Relaxed point defects in LiMg2TlZn4S8 (P-42m)

Each is one defect in a periodic cell, named by the atoms that it adds and removes. Nearby atoms may have rearranged, and its site needn't be the most stable one. Unless it was free, the lattice is the bulk crystal's, which may come from another functional.

One S vacancy (Li4Mg8S31Tl4Zn16, charge +2), loosely relaxed in r2SCAN+rVV10:
63
Lattice="10.9818 0 0 0 10.9818 0 0 0 11.1419" pbc="T T T"
Li 5.521 -0.001 0.009
Li 5.507 5.514 0.043
Li 10.978 5.521 0.015
S 9.619 4.231 1.448
S 4.217 9.633 1.44
S 6.791 1.299 1.492
S 4.15 4.169 1.543
S 1.286 6.802 1.495
S 6.8 6.81 1.497
S 9.687 9.7 1.521
Zn 5.534 2.721 2.793
Zn 2.7 5.538 2.8
Zn 8.198 5.526 2.813
Zn 5.522 8.215 2.804
Zn 10.958 8.216 2.787
Zn 8.199 10.962 2.787
Zn 10.597 3.1 3.106
Zn 3.091 10.6 3.109
S 4.118 1.367 4.114
S 9.599 1.358 4.11
S 1.355 4.124 4.122
S 6.85 4.114 4.112
S 4.11 6.858 4.102
S 9.607 6.859 4.117
S 1.349 9.606 4.124
S 6.849 9.614 4.123
Mg 0.007 0.02 5.602
Mg 2.721 2.727 5.575
Mg 8.211 2.746 5.583
Mg 5.481 5.492 5.571
Mg 10.967 5.523 5.607
Mg 2.744 8.214 5.585
Mg 8.231 8.238 5.574
Mg 5.511 10.98 5.606
S 6.903 1.349 7.031
S 1.379 1.377 7.045
S 4.103 4.097 7.01
S 9.595 4.115 7.023
S 1.355 6.895 7.032
S 6.863 6.856 7.018
S 4.125 9.588 7.024
S 9.616 9.609 7.02
Zn 5.547 2.745 8.265
Zn 10.962 2.741 8.308
Zn 2.747 5.532 8.269
Zn 8.221 5.495 8.337
Zn 5.514 8.222 8.34
Zn 2.738 10.948 8.304
Zn 10.963 8.253 8.355
Zn 8.259 10.956 8.356
S 4.242 1.253 9.593
S 1.271 4.234 9.614
S 6.751 4.196 9.643
S 4.205 6.748 9.628
S 9.685 6.78 9.635
S 6.795 9.68 9.648
S 9.692 1.322 9.651
S 1.325 9.684 9.658
Tl 3.086 3.063 10.768
Li 10.867 10.866 11.045
Tl 8.184 2.727 11.099
Tl 2.74 8.161 11.096
Tl 8.253 8.231 11.124

One S vacancy (Li4Mg8S31Tl4Zn16, charge -2), loosely relaxed in r2SCAN+rVV10:
63
Lattice="10.9818 0 0 0 10.9818 0 0 0 11.1419" pbc="T T T"
Tl 8.167 2.809 0.215
Tl 2.76 8.225 0.208
Tl 2.191 2.191 0.44
S 4.079 4.056 1.444
S 9.872 4.456 1.535
S 6.803 6.791 1.46
S 9.7 9.682 1.488
S 4.478 9.85 1.527
S 6.602 1.105 1.576
S 1.132 6.583 1.569
Zn 5.451 2.75 2.725
Zn 2.772 5.425 2.72
Zn 10.973 8.158 2.749
Zn 8.273 5.562 2.789
Zn 5.581 8.257 2.792
Zn 8.175 10.943 2.752
Zn 10.717 3.129 3.091
Zn 3.133 10.722 3.057
S 9.61 1.387 4.039
S 6.896 4.113 4.042
S 4.119 6.887 4.032
S 1.397 9.615 4.035
S 4.122 1.416 4.21
S 1.42 4.124 4.215
S 9.606 6.91 4.185
S 6.905 9.604 4.194
Mg 0.033 0.028 5.509
Mg 5.5 5.499 5.476
Mg 2.763 8.215 5.549
Mg 5.534 0.019 5.622
Mg 8.21 2.748 5.559
Mg 0.02 5.539 5.616
Mg 8.258 8.258 5.635
Mg 2.737 2.736 5.673
S 1.344 1.352 6.992
S 6.873 1.413 7.037
S 9.605 4.118 6.97
S 4.148 4.159 6.951
S 1.417 6.881 7.025
S 6.851 6.859 6.952
S 4.114 9.609 6.977
S 9.647 9.665 6.971
Zn 8.302 0.066 8.337
Zn 8.193 5.469 8.293
Zn 5.466 8.199 8.301
Zn 0.055 8.306 8.305
Zn 2.77 0.028 8.354
Zn 0.021 2.775 8.356
Zn 5.431 2.79 8.39
Zn 2.787 5.443 8.399
S 9.677 6.825 9.539
S 4.096 1.386 9.626
S 9.691 1.351 9.613
S 1.388 4.097 9.627
S 6.758 4.25 9.567
S 4.22 6.792 9.586
S 1.31 9.713 9.589
S 6.828 9.67 9.558
Li 5.499 0.091 10.926
Li 0.086 5.502 10.924
Li 10.924 10.944 10.995
Li 5.388 5.412 11.102
Tl 8.243 8.223 11.075

One S vacancy (Li4Mg8S31Tl4Zn16, charge -1, atomic moments summing to 0.7 μB), loosely relaxed in r2SCAN+rVV10:
63
Lattice="10.9818 0 0 0 10.9818 0 0 0 11.1419" pbc="T T T"
Li 5.399 5.411 0.008
Tl 2.198 2.204 0.462
S 4.074 4.065 1.441
S 6.723 1.242 1.533
S 9.724 4.319 1.468
S 1.255 6.718 1.526
S 6.793 6.791 1.465
S 4.322 9.716 1.467
S 9.705 9.702 1.491
Zn 5.465 2.792 2.727
Zn 2.801 5.455 2.725
Zn 8.238 5.534 2.786
Zn 0.007 8.195 2.752
Zn 5.546 8.236 2.787
Zn 8.2 10.973 2.758
Zn 3.097 10.701 3.046
Zn 10.689 3.103 3.062
S 9.613 1.384 4.081
S 6.879 4.124 4.082
S 4.124 6.88 4.075
S 9.62 6.885 4.13
S 1.384 9.619 4.08
S 6.879 9.622 4.14
S 4.136 1.396 4.154
S 1.394 4.137 4.155
Mg 5.498 5.503 5.529
Mg 0.033 0.036 5.558
Mg 5.529 0.022 5.616
Mg 2.737 2.739 5.604
Mg 8.207 2.751 5.583
Mg 0.019 5.536 5.607
Mg 2.759 8.217 5.577
Mg 8.254 8.256 5.568
S 1.377 1.378 7.006
S 4.128 4.131 6.965
S 9.616 4.122 6.993
S 1.409 6.868 7.047
S 6.879 6.881 6.97
S 4.121 9.617 7.002
S 9.627 9.635 6.976
S 6.863 1.407 7.06
Zn 8.28 0.031 8.329
Zn 8.225 5.492 8.301
Zn 5.5 8.232 8.307
Zn 0.029 8.282 8.311
Zn 2.802 0.058 8.364
Zn 0.058 2.807 8.359
Zn 5.407 2.762 8.401
Zn 2.761 5.413 8.395
S 9.736 1.307 9.596
S 6.753 4.259 9.577
S 4.253 6.762 9.575
S 9.695 6.813 9.585
S 1.296 9.732 9.594
S 6.815 9.694 9.605
S 4.107 1.38 9.682
S 1.379 4.114 9.678
Li 5.485 0.083 11.03
Li 0.077 5.495 11.026
Li 10.977 -0.001 11.079
Tl 8.187 2.751 11.129
Tl 2.753 8.192 11.125
Tl 8.248 8.233 11.095

One Mg vacancy (Li4Mg7S32Tl4Zn16, charge -2), relaxed in r2SCAN+rVV10:
63
Lattice="10.9818 0 0 0 10.9818 0 0 0 11.1419" pbc="T T T"
Li 5.494 -0.001 0.022
Li 0 5.491 0.013
Li 5.496 5.496 -0.001
Li 10.977 10.977 0.001
S 1.296 1.3 1.488
S 6.788 1.32 1.52
S 4.192 4.196 1.49
S 9.668 4.185 1.506
S 1.306 6.804 1.507
S 6.794 6.811 1.519
S 4.174 9.684 1.519
S 9.661 9.679 1.519
Zn 8.223 0.018 2.83
Zn 0.078 2.803 2.843
Zn 2.689 5.413 2.845
Zn 8.234 5.476 2.819
Zn 0.016 8.24 2.82
Zn 5.476 8.25 2.829
Zn 2.789 0.082 2.861
Zn 5.406 2.703 2.865
S 9.623 1.379 4.113
S 6.849 4.122 4.124
S 4.114 6.852 4.112
S 9.623 6.851 4.13
S 1.37 9.624 4.124
S 4.041 1.448 4.175
S 1.43 4.061 4.156
S 6.84 9.633 4.152
Mg 5.407 0.083 5.548
Mg 0.07 5.421 5.532
Mg 0.07 0.079 5.609
Mg 8.235 2.746 5.562
Mg 5.415 5.424 5.609
Mg 2.746 8.237 5.563
Mg 8.236 8.237 5.563
S 1.454 1.433 6.976
S 6.865 1.377 7.024
S 4.062 4.038 6.975
S 9.623 4.103 7.016
S 1.388 6.85 7.017
S 6.862 6.849 7.002
S 4.114 9.608 7.025
S 9.625 9.612 7
Zn 8.247 0.006 8.312
Zn 2.7 0.067 8.288
Zn 0.09 2.693 8.276
Zn 5.425 2.791 8.286
Zn 2.8 5.401 8.274
Zn 8.24 5.464 8.311
Zn 0.027 8.235 8.309
Zn 5.487 8.228 8.313
S 4.204 1.287 9.649
S 9.69 1.3 9.622
S 6.799 4.184 9.637
S 4.192 6.784 9.62
S 9.685 6.79 9.618
S 1.308 9.675 9.638
S 6.8 9.675 9.633
S 1.301 4.192 9.651
Tl 2.756 2.736 11.133
Tl 8.244 2.728 11.132
Tl 2.764 8.228 11.132
Tl 8.248 8.225 11.13

One Mg vacancy (Li4Mg7S32Tl4Zn16, charge -1, atomic moments summing to 0.7 μB), relaxed in r2SCAN+rVV10:
63
Lattice="10.9818 0 0 0 10.9818 0 0 0 11.1419" pbc="T T T"
Li 10.971 5.502 0.021
Li 5.504 10.97 0.023
S 1.296 1.293 1.482
S 6.793 1.311 1.518
S 4.199 4.195 1.483
S 9.673 4.182 1.513
S 1.31 6.801 1.513
S 6.801 6.806 1.518
S 4.18 9.681 1.517
S 9.667 9.672 1.518
Zn 8.225 0.004 2.825
Zn 2.791 0.075 2.847
Zn 5.416 2.7 2.848
Zn 0.057 2.761 2.822
Zn 2.73 5.435 2.822
Zn 8.233 5.477 2.824
Zn 0.015 8.24 2.824
Zn 5.488 8.248 2.824
S 9.62 1.377 4.113
S 1.422 4.07 4.121
S 6.848 4.111 4.118
S 9.63 6.844 4.135
S 4.115 6.854 4.112
S 1.381 9.626 4.118
S 4.01 1.481 4.166
S 6.835 9.639 4.151
Mg 5.398 0.094 5.535
Mg 0.081 0.082 5.58
Mg 8.234 2.746 5.562
Mg 0.064 5.428 5.557
Mg 5.41 5.412 5.579
Mg 2.746 8.239 5.562
Mg 8.234 8.239 5.562
S 1.452 1.448 7.021
S 6.86 1.374 7.017
S 4.044 4.04 7.021
S 9.621 4.102 7.019
S 6.847 6.833 6.995
S 1.39 6.852 7.019
S 4.117 9.613 7.018
S 9.641 9.627 6.995
Zn 2.736 0.047 8.306
Zn 8.243 0 8.307
Zn 0.063 2.726 8.312
Zn 5.445 2.755 8.306
Zn 2.766 5.429 8.312
Zn 8.238 5.471 8.309
Zn 0.02 8.236 8.309
Zn 5.493 8.231 8.307
S 9.687 1.297 9.619
S 6.794 4.183 9.628
S 4.195 6.786 9.618
S 9.681 6.793 9.616
S 1.309 9.679 9.628
S 6.801 9.673 9.627
S 4.209 1.282 9.658
S 1.291 4.201 9.671
Tl 2.755 2.737 11.139
Tl 8.241 2.727 11.136
Li 5.503 5.499 11.138
Tl 2.765 8.232 11.136
Tl 8.246 8.227 11.133
Li 10.974 10.971 11.139

One Zn vacancy (Li4Mg8S32Tl4Zn15, charge -2), loosely relaxed in r2SCAN+rVV10:
63
Lattice="10.9818 0 0 0 10.9818 0 0 0 11.1419" pbc="T T T"
Li 10.956 5.469 0.031
Tl 2.741 8.238 0.004
Tl 8.257 8.215 0.003
Li 0.02 0.039 0.051
Tl 2.656 2.634 0.106
Tl 8.337 2.831 0.102
S 6.795 1.308 1.484
S 4.184 4.189 1.48
S 9.713 4.208 1.549
S 1.318 6.806 1.504
S 6.765 6.808 1.493
S 4.186 9.689 1.496
S 9.653 9.669 1.505
S 1.233 1.327 1.584
Zn 2.692 0.033 2.747
Zn 8.252 5.465 2.739
Zn 5.488 2.748 2.781
Zn -0.001 8.238 2.803
Zn 5.483 8.25 2.796
Zn 8.247 0.049 2.858
Zn 2.729 5.435 2.855
S 4.122 1.365 4.11
S 9.618 1.353 4.089
S 1.375 4.14 4.109
S 6.852 4.128 4.115
S 4.136 6.872 4.114
S 9.592 6.873 4.116
S 1.38 9.595 4.13
S 6.84 9.606 4.124
Mg 10.941 0.032 5.519
Mg 8.284 2.703 5.49
Mg 2.701 2.785 5.502
Mg 0.036 5.465 5.515
Mg 5.486 0.017 5.569
Mg 5.485 5.481 5.565
Mg 2.743 8.221 5.566
Mg 8.239 8.252 5.563
S 1.377 1.368 7.003
S 6.873 1.385 7.013
S 4.119 4.098 7.017
S 9.614 4.109 6.997
S 1.372 6.858 7.032
S 6.871 6.861 7.015
S 4.115 9.606 7.021
S 9.615 9.61 7.03
Zn 2.744 0.02 8.334
Zn 8.244 0.022 8.34
Zn 0.007 2.742 8.33
Zn 5.5 2.743 8.346
Zn 2.739 5.454 8.34
Zn 8.242 5.455 8.32
Zn 0.008 8.238 8.335
Zn 5.498 8.235 8.33
S 4.182 1.313 9.633
S 9.672 1.316 9.645
S 6.806 4.177 9.637
S 4.185 6.796 9.623
S 9.685 6.781 9.619
S 1.296 9.691 9.644
S 6.8 9.673 9.636
S 1.312 4.167 9.654
Li 5.492 0.018 11.132
Li 5.485 5.476 11.127

One Zn vacancy (Li4Mg8S32Tl4Zn15, charge -1, atomic moments summing to 0.7 μB), relaxed in r2SCAN+rVV10:
63
Lattice="10.9818 0 0 0 10.9818 0 0 0 11.1419" pbc="T T T"
Li 0 5.458 0.033
Li 0.041 0.065 0.075
Tl 2.679 2.638 0.078
Tl 8.311 2.798 0.077
S 6.791 1.307 1.485
S 4.19 4.182 1.469
S 1.313 6.812 1.495
S 6.775 6.815 1.488
S 4.178 9.686 1.493
S 9.666 9.677 1.505
S 1.251 1.399 1.647
S 9.68 4.209 1.572
Zn 2.7 0.025 2.756
Zn 8.238 0.033 2.831
Zn 5.488 2.75 2.781
Zn 2.748 5.459 2.794
Zn 8.221 5.484 2.774
Zn 0.001 8.241 2.801
Zn 5.478 8.249 2.789
S 4.135 1.354 4.102
S 9.59 1.364 4.09
S 1.406 4.146 4.098
S 6.841 4.128 4.119
S 4.121 6.864 4.108
S 9.593 6.877 4.111
S 1.377 9.597 4.125
S 6.846 9.603 4.118
Mg 10.953 0.03 5.517
Mg 2.722 2.737 5.513
Mg 8.257 2.723 5.515
Mg 0.003 5.467 5.52
Mg 5.491 0.007 5.574
Mg 5.48 5.486 5.572
Mg 2.737 8.225 5.57
Mg 8.241 8.249 5.568
S 1.369 1.365 7.005
S 6.872 1.378 7.022
S 4.108 4.096 7.012
S 9.613 4.105 7.002
S 1.367 6.842 7.023
S 6.871 6.86 7.017
S 4.117 9.601 7.023
S 9.617 9.616 7.027
Zn 2.739 0.006 8.329
Zn 8.249 0.019 8.346
Zn 0.007 2.744 8.331
Zn 5.497 2.74 8.345
Zn 2.737 5.454 8.344
Zn 8.243 5.464 8.319
Zn 0.01 8.235 8.333
Zn 5.5 8.234 8.33
S 4.182 1.301 9.629
S 6.81 4.178 9.638
S 4.187 6.79 9.62
S 9.689 6.774 9.631
S 6.798 9.677 9.634
S 9.688 1.313 9.654
S 1.312 4.161 9.658
S 1.288 9.695 9.652
Li 5.49 0.011 11.132
Li 5.491 5.481 11.124
Tl 2.747 8.235 11.13
Tl 8.261 8.231 11.135

One Tl vacancy (Li4Mg8S32Tl3Zn16, charge -3), relaxed in r2SCAN+rVV10:
63
Lattice="10.9818 0 0 0 10.9818 0 0 0 11.1419" pbc="T T T"
Li 0.087 0.091 0.042
Li 5.404 5.407 0.041
S 1.407 1.396 1.406
S 4.099 4.09 1.407
S 6.8 1.32 1.521
S 9.679 4.175 1.518
S 1.319 6.798 1.518
S 6.789 6.791 1.482
S 4.174 9.675 1.522
S 9.685 9.688 1.482
Zn 2.657 0.108 2.723
Zn 0.124 2.654 2.72
Zn 5.386 2.837 2.723
Zn 2.84 5.374 2.721
Zn 8.25 0.019 2.786
Zn 8.224 5.467 2.783
Zn 5.476 8.225 2.787
Zn 0.027 8.252 2.783
S 4.13 1.364 4.125
S 9.614 1.372 4.12
S 1.364 4.131 4.131
S 6.86 4.126 4.128
S 4.123 6.862 4.122
S 9.605 6.87 4.1
S 1.367 9.617 4.127
S 6.868 9.609 4.113
Mg 5.485 0.01 5.57
Mg 10.974 -0.001 5.575
Mg 2.747 2.747 5.561
Mg 8.234 2.744 5.558
Mg 0.003 5.491 5.563
Mg 5.496 5.501 5.576
Mg 2.749 8.243 5.559
Mg 8.238 8.237 5.562
S 1.365 1.363 6.997
S 6.86 1.383 7.015
S 4.131 4.128 6.997
S 9.613 4.109 7.004
S 1.385 6.865 7.004
S 6.881 6.882 7.04
S 4.11 9.616 7.014
S 9.594 9.595 7.039
Zn 8.213 0.023 8.349
Zn 8.258 5.461 8.345
Zn 0.032 8.219 8.345
Zn 5.47 8.262 8.349
Zn 2.828 0.115 8.413
Zn 5.378 2.664 8.413
Zn 0.116 2.826 8.403
Zn 2.668 5.378 8.402
S 9.684 1.304 9.613
S 6.797 4.185 9.625
S 4.189 6.792 9.612
S 1.309 9.678 9.626
S 4.076 1.418 9.725
S 1.398 4.095 9.709
S 9.708 6.768 9.652
S 6.76 9.715 9.671
Li 5.369 0.122 11.13
Tl 8.244 2.737 11.129
Li 0.101 5.389 11.118
Tl 2.755 8.228 11.129
Tl 8.241 8.236 11.112

One Tl vacancy (Li4Mg8S32Tl3Zn16, charge -2, atomic moments summing to 0.6 μB), relaxed in r2SCAN+rVV10:
63
Lattice="10.9818 0 0 0 10.9818 0 0 0 11.1419" pbc="T T T"
Li 0.135 0.135 0.022
Li 5.359 5.359 0.021
S 6.791 1.321 1.51
S 1.468 1.471 1.462
S 4.023 4.026 1.462
S 9.684 4.175 1.508
S 1.318 6.792 1.508
S 6.768 6.773 1.47
S 4.172 9.685 1.51
S 9.703 9.707 1.47
Zn 8.242 0.016 2.777
Zn 2.7 0.09 2.76
Zn 0.093 2.703 2.765
Zn 5.404 2.793 2.76
Zn 2.79 5.401 2.765
Zn 8.229 5.47 2.774
Zn 0.023 8.247 2.775
Zn 5.477 8.234 2.777
S 4.141 1.352 4.15
S 9.612 1.376 4.105
S 6.859 4.12 4.109
S 4.117 6.864 4.105
S 9.603 6.872 4.091
S 1.374 9.616 4.11
S 6.869 9.607 4.103
S 1.351 4.142 4.159
Mg 2.747 2.747 5.57
Mg 8.231 2.743 5.563
Mg 5.502 5.508 5.559
Mg 10.966 5.51 5.583
Mg 2.751 8.244 5.563
Mg 8.238 8.238 5.558
Mg 5.502 10.973 5.589
Mg 10.968 10.973 5.559
S 1.363 1.349 6.982
S 6.864 1.382 7.029
S 4.145 4.131 6.982
S 9.608 4.108 7.017
S 1.385 6.868 7.018
S 6.882 6.877 7.032
S 4.112 9.611 7.03
S 9.598 9.595 7.031
Zn 0.026 8.23 8.35
Zn 8.226 0.013 8.351
Zn 2.818 0.108 8.397
Zn 5.386 2.676 8.396
Zn 0.109 2.8 8.37
Zn 2.694 5.386 8.369
Zn 8.247 5.467 8.35
Zn 5.482 8.249 8.351
S 9.697 1.307 9.616
S 6.788 4.18 9.632
S 4.187 6.78 9.616
S 1.315 9.687 9.632
S 4.019 1.475 9.714
S 1.442 4.053 9.682
S 9.71 6.766 9.655
S 6.764 9.712 9.672
Li 5.351 0.142 11.112
Tl 8.247 2.737 11.122
Li 0.122 5.372 11.111
Tl 2.757 8.229 11.123
Tl 8.243 8.233 11.122

One interstitial S atom (Li4Mg8S33Tl4Zn16, charge -2), loosely relaxed in r2SCAN+rVV10:
65
Lattice="10.9818 0 0 0 10.9818 0 0 0 11.1419" pbc="T T T"
Li 0.042 0.023 0.049
Tl 8.219 2.839 0.16
Tl 2.632 8.416 0.427
S 1.416 1.505 1.41
S 6.716 1.184 1.495
S 4.223 4.229 1.49
S 9.83 4.369 1.505
S 6.791 6.798 1.47
S 4.654 9.932 1.529
S 1.061 6.487 1.603
S 9.68 9.572 1.562
Zn 3.261 0.275 2.655
Zn 5.556 2.747 2.73
Zn 8.201 5.433 2.729
Zn 0.038 2.833 2.771
Zn 2.707 5.452 2.809
Zn 10.713 7.846 2.83
Zn 5.616 8.3 2.815
Zn 8.226 10.965 2.789
S 1.249 10.534 3.312
S 9.535 1.48 4.039
S 4.144 6.901 4.033
S 6.848 4.116 4.067
S 4.272 1.536 4.245
S 1.389 4.106 4.208
S 6.941 9.619 4.219
S 9.361 6.688 4.278
S 0.958 8.892 4.593
Mg 10.945 0.051 5.444
Mg 8.206 2.786 5.549
Mg 5.501 5.516 5.488
Mg 5.558 0.026 5.613
Mg 2.742 2.758 5.633
Mg 10.951 5.453 5.612
Mg 2.898 8.076 5.721
Mg 8.229 8.255 5.698
S 1.325 1.367 6.957
S 6.889 1.432 7.042
S 9.562 4.098 7.048
S 4.12 4.197 6.972
S 6.783 6.878 7.018
S 4.123 9.662 7.014
S 9.572 9.726 7.009
S 1.322 6.837 7.058
Zn 2.66 0.009 8.325
Zn 10.929 2.681 8.334
Zn 5.504 2.848 8.294
Zn 8.163 5.502 8.324
Zn 10.975 8.359 8.306
Zn 8.276 0.082 8.377
Zn 2.798 5.56 8.358
Zn 5.419 8.216 8.388
S 4.153 1.389 9.528
S 1.284 4.219 9.516
S 9.627 6.864 9.545
S 6.733 4.261 9.613
S 6.802 9.696 9.572
S 1.236 9.763 9.584
S 9.69 1.315 9.694
S 4.095 6.884 9.66
Li 5.547 0.128 10.922
Tl 2.782 2.916 11.019
Li 10.953 5.532 10.953
Li 5.431 5.588 11.058
Tl 8.213 8.277 11.112

One interstitial S atom (Li4Mg8S33Tl4Zn16, charge -1, atomic moments summing to 0.7 μB), loosely relaxed in r2SCAN+rVV10:
65
Lattice="10.9818 0 0 0 10.9818 0 0 0 11.1419" pbc="T T T"
Li 0.043 0.02 0.104
Tl 2.688 8.337 0.104
S 1.403 1.507 1.411
S 6.799 1.295 1.471
S 4.226 4.249 1.497
S 9.703 4.259 1.48
S 6.777 6.805 1.474
S 4.462 9.792 1.473
S 1.207 6.656 1.559
S 9.675 9.599 1.561
Zn 3.193 0.266 2.611
Zn 5.56 2.782 2.737
Zn 8.152 5.419 2.735
Zn 8.243 0.023 2.791
Zn 0.005 2.809 2.78
Zn 2.737 5.489 2.821
Zn 10.747 7.895 2.803
Zn 5.576 8.284 2.811
S 1.207 10.548 3.371
S 9.527 1.487 4.089
S 6.828 4.128 4.11
S 4.155 6.9 4.083
S 4.27 1.505 4.18
S 1.369 4.137 4.156
S 9.391 6.682 4.208
S 6.91 9.641 4.161
S 0.948 8.894 4.631
Mg 10.934 0.058 5.497
Mg 5.496 5.519 5.547
Mg 5.551 0.033 5.6
Mg 2.738 2.757 5.561
Mg 8.199 2.803 5.584
Mg 10.95 5.467 5.606
Mg 8.231 8.257 5.619
Mg 2.896 8.092 5.742
S 1.352 1.391 6.97
S 4.101 4.158 6.983
S 6.835 6.888 7.024
S 4.132 9.673 7.033
S 9.544 9.697 7.021
S 6.881 1.423 7.057
S 9.578 4.113 7.07
S 1.322 6.836 7.08
Zn 2.692 0.041 8.332
Zn 10.964 2.709 8.336
Zn 5.487 2.818 8.306
Zn 2.761 5.514 8.347
Zn 10.95 8.335 8.312
Zn 8.244 0.05 8.378
Zn 8.206 5.526 8.351
Zn 5.476 8.248 8.358
S 4.171 1.374 9.583
S 1.264 4.237 9.573
S 6.757 4.241 9.629
S 4.182 6.81 9.598
S 9.654 6.857 9.606
S 6.786 9.709 9.623
S 1.22 9.79 9.585
S 9.713 1.289 9.683
Li 5.538 0.111 11.033
Tl 2.79 2.918 11.041
Tl 8.249 2.788 11.13
Li 10.946 5.525 11.074
Li 5.465 5.561 11.101
Tl 8.216 8.281 11.136

One interstitial Mg atom (Li4Mg9S32Tl4Zn16, charge +2), loosely relaxed in r2SCAN+rVV10:
65
Lattice="10.9818 0 0 0 10.9818 0 0 0 11.1419" pbc="T T T"
Li 5.514 5.514 0.002
Li 10.96 5.511 0.027
Li 5.509 10.962 0.021
Li 10.955 10.954 0.002
S 1.338 1.343 1.483
S 6.823 1.286 1.477
S 4.145 4.149 1.48
S 9.641 4.21 1.482
S 1.28 6.83 1.482
S 6.796 6.801 1.494
S 4.206 9.647 1.477
S 9.669 9.674 1.493
Mg 2.74 2.748 2.754
Zn 10.771 2.739 2.789
Zn 5.702 2.759 2.785
Zn 8.229 5.526 2.794
Zn 2.753 5.699 2.786
Zn 5.528 8.238 2.792
Zn 10.946 8.242 2.794
Zn 2.735 10.768 2.788
Zn 8.233 10.943 2.79
S 9.587 1.337 4.131
S 4.098 1.389 4.134
S 1.384 4.105 4.145
S 6.877 4.156 4.14
S 4.151 6.884 4.132
S 9.613 6.858 4.112
S 1.333 9.594 4.14
S 6.853 9.618 4.118
Mg 8.234 2.746 5.57
Mg 5.5 5.51 5.604
Mg 10.937 5.533 5.619
Mg 2.742 8.236 5.571
Mg 8.233 8.237 5.564
Mg 5.524 10.947 5.614
Mg 10.961 10.971 5.605
Mg 2.744 2.745 5.791
S 6.891 1.362 7.015
S 9.59 4.116 7.019
S 1.373 6.879 7.02
S 6.88 6.871 7.034
S 4.128 9.579 7.015
S 9.599 9.59 7.034
S 1.345 1.339 7.084
S 4.151 4.144 7.084
Zn 5.565 2.744 8.32
Zn 10.921 2.74 8.324
Zn 2.75 5.548 8.327
Zn 8.233 5.5 8.347
Zn 5.516 8.228 8.347
Zn 10.971 8.238 8.346
Zn 2.746 10.904 8.318
Zn 8.242 10.956 8.347
S 4.264 1.224 9.576
S 9.691 1.282 9.646
S 1.235 4.253 9.596
S 4.207 6.781 9.646
S 9.693 6.778 9.638
S 6.787 4.196 9.655
S 1.294 9.684 9.655
S 6.79 9.682 9.651
Tl 2.754 2.726 10.762
Tl 8.246 2.736 11.091
Tl 2.753 8.226 11.091
Tl 8.245 8.225 11.111

One interstitial Mg atom (Li4Mg9S32Tl4Zn16, charge +1, atomic moments summing to 0.7 μB), loosely relaxed in r2SCAN+rVV10:
65
Lattice="10.9818 0 0 0 10.9818 0 0 0 11.1419" pbc="T T T"
Li 10.977 5.494 0.029
Li 5.491 10.979 0.031
S 6.815 1.308 1.503
S 9.653 4.185 1.505
S 1.304 6.817 1.504
S 6.792 6.796 1.487
S 4.181 9.656 1.504
S 9.675 9.678 1.487
S 1.236 1.237 1.63
S 4.25 4.251 1.628
Mg 2.741 2.747 2.641
Zn 10.764 2.682 2.828
Zn 5.71 2.812 2.825
Zn 8.232 5.522 2.786
Zn 2.807 5.706 2.827
Zn 5.526 8.238 2.786
Zn 10.949 8.238 2.785
Zn 2.677 10.76 2.827
Zn 8.233 10.945 2.786
S 4.089 1.4 4.116
S 1.396 4.093 4.126
S 9.608 6.863 4.101
S 6.859 9.612 4.109
S 9.55 1.313 4.174
S 6.914 4.182 4.18
S 4.176 6.919 4.173
S 1.307 9.556 4.181
Mg 8.233 2.747 5.582
Mg 5.511 5.52 5.623
Mg 10.95 5.521 5.583
Mg 2.742 8.236 5.582
Mg 8.234 8.237 5.563
Mg 5.512 10.959 5.582
Mg 10.95 10.959 5.623
Mg 2.745 2.744 5.753
S 6.901 1.348 6.985
S 9.578 4.134 6.988
S 1.355 6.892 6.988
S 4.141 9.57 6.985
S 1.347 1.34 7.066
S 4.149 4.142 7.066
S 6.891 6.885 7.051
S 9.586 9.58 7.052
Zn 5.558 2.719 8.3
Zn 10.929 2.769 8.301
Zn 2.721 5.542 8.301
Zn 2.77 10.913 8.3
Zn 8.248 5.5 8.351
Zn 5.512 8.244 8.351
Zn 10.971 8.223 8.351
Zn 8.226 10.959 8.352
S 4.362 1.127 9.466
S 1.147 4.343 9.485
S 9.69 1.293 9.627
S 6.79 4.188 9.64
S 4.196 6.781 9.628
S 1.301 9.681 9.639
S 9.688 6.782 9.66
S 6.789 9.682 9.672
Tl 2.757 2.729 10.734
Tl 8.246 2.736 11.093
Li 5.498 5.499 11.136
Tl 2.753 8.225 11.094
Tl 8.243 8.228 11.116
Li 10.971 10.972 11.136

One interstitial Zn atom (Li4Mg8S32Tl4Zn17, charge +2), loosely relaxed in r2SCAN+rVV10:
65
Lattice="10.9818 0 0 0 10.9818 0 0 0 11.1419" pbc="T T T"
Li 5.501 5.502 0.014
Li 10.962 5.51 0.027
Li 5.508 10.964 0.021
Li 10.965 10.966 0.012
S 6.823 1.283 1.477
S 1.377 1.38 1.511
S 4.106 4.11 1.512
S 9.644 4.211 1.481
S 1.279 6.828 1.482
S 6.792 6.797 1.495
S 4.207 9.649 1.476
S 9.673 9.677 1.496
Zn 2.737 2.748 2.778
Zn 5.694 2.747 2.789
Zn 10.78 2.749 2.792
Zn 8.227 5.521 2.794
Zn 2.742 5.69 2.791
Zn 5.524 8.236 2.792
Zn 10.95 8.243 2.795
Zn 2.745 10.777 2.791
Zn 8.235 10.947 2.792
S 9.591 1.343 4.129
S 4.093 1.396 4.121
S 1.391 4.098 4.131
S 6.873 4.151 4.136
S 4.146 6.88 4.128
S 9.617 6.853 4.11
S 1.339 9.598 4.136
S 6.849 9.622 4.116
Mg 8.233 2.747 5.568
Mg 5.495 5.505 5.601
Mg 10.938 5.533 5.626
Mg 2.741 8.236 5.568
Mg 8.234 8.237 5.561
Mg 5.523 10.947 5.619
Mg 10.967 10.976 5.601
Mg 2.745 2.745 5.76
S 6.892 1.362 7.016
S 9.588 4.116 7.02
S 1.373 6.882 7.021
S 6.878 6.869 7.028
S 4.127 9.578 7.015
S 9.602 9.594 7.028
S 1.353 1.346 7.074
S 4.143 4.136 7.074
Zn 5.562 2.746 8.315
Zn 10.927 2.74 8.32
Zn 2.75 5.543 8.322
Zn 8.228 5.501 8.347
Zn 5.515 8.224 8.347
Zn 10.97 8.243 8.347
Zn 2.744 10.908 8.314
Zn 8.247 10.956 8.347
S 4.266 1.223 9.572
S 9.696 1.285 9.647
S 1.236 4.252 9.596
S 4.204 6.775 9.648
S 9.694 6.776 9.636
S 6.786 9.685 9.647
S 6.782 4.195 9.659
S 1.294 9.689 9.658
Tl 2.755 2.729 10.757
Tl 8.246 2.736 11.09
Tl 2.753 8.225 11.09
Tl 8.244 8.225 11.112
